Relaxed crystal structures

BiNi2Te2 (P63/mmc), relaxed in optB86b-vdW:
{"group": "P6_3/mmc", "cell": {"a": 3.989, "c": 15.781}, "sites": [["Bi", "2c", "1/3", "2/3", 0.25], ["Ni", "4e", 0, 0, 0.1599], ["Te", "4f", "1/3", "2/3", 0.5872]]}

NiTe2 (P-3m1), relaxed in optB86b-vdW:
{"group": "P-3m1", "cell": {"a": 3.869, "c": 5.236}, "sites": [["Ni", "1a", 0, 0, 0], ["Te", "2d", "1/3", "2/3", 0.2508]]}

Nb2PdTe6 (C2/m), relaxed in r2SCAN+rVV10:
{"group": "C2/m", "cell": {"a": 20.565, "b": 3.689, "c": 9.201, "beta": 136.88}, "sites": [["Pd", "2a", 0, 0, 0], ["Nb", "4i", 0.3073, 0, -0.0119], ["Te", "4i", 0.9603, 0, 0.2223], ["Te", "4i", 0.6403, 0, 0.2265], ["Te", "4i", 0.3275, 0, 0.3218]]}

Nb2PdTe6 (P-31m), no spin, relaxed in r2SCAN+rVV10:
{"group": "P-31m", "cell": {"a": 6.579, "c": 6.587}, "sites": [["Pd", "1a", 0, 0, 0], ["Nb", "2c", "1/3", "2/3", 0], ["Te", "6k", 0.3291, 0, 0.2598]]}

Ni2TiTe3 (P21/m), relaxed in r2SCAN+rVV10:
{"group": "P2_1/m", "cell": {"a": 7.36, "b": 3.788, "c": 10.15, "beta": 106.9}, "sites": [["Ni", "2e", 0.0433, 0.25, 0.4335], ["Ni", "2e", 0.5931, 0.25, 0.0853], ["Ti", "2e", 0.1963, 0.25, 0.6995], ["Te", "2e", 0.5705, 0.25, 0.8336], ["Te", "2e", 0.7253, 0.25, 0.4951], ["Te", "2e", 0.9546, 0.25, 0.1699]]}

Nb2PtTe6 (C2/m), relaxed in r2SCAN+rVV10:
{"group": "C2/m", "cell": {"a": 20.364, "b": 3.728, "c": 9.237, "beta": 136.85}, "sites": [["Pt", "2a", 0, 0, 0], ["Nb", "4i", 0.3071, 0, -0.0127], ["Te", "4i", 0.9614, 0, 0.2235], ["Te", "4i", 0.6388, 0, 0.2255], ["Te", "4i", 0.3273, 0, 0.3195]]}
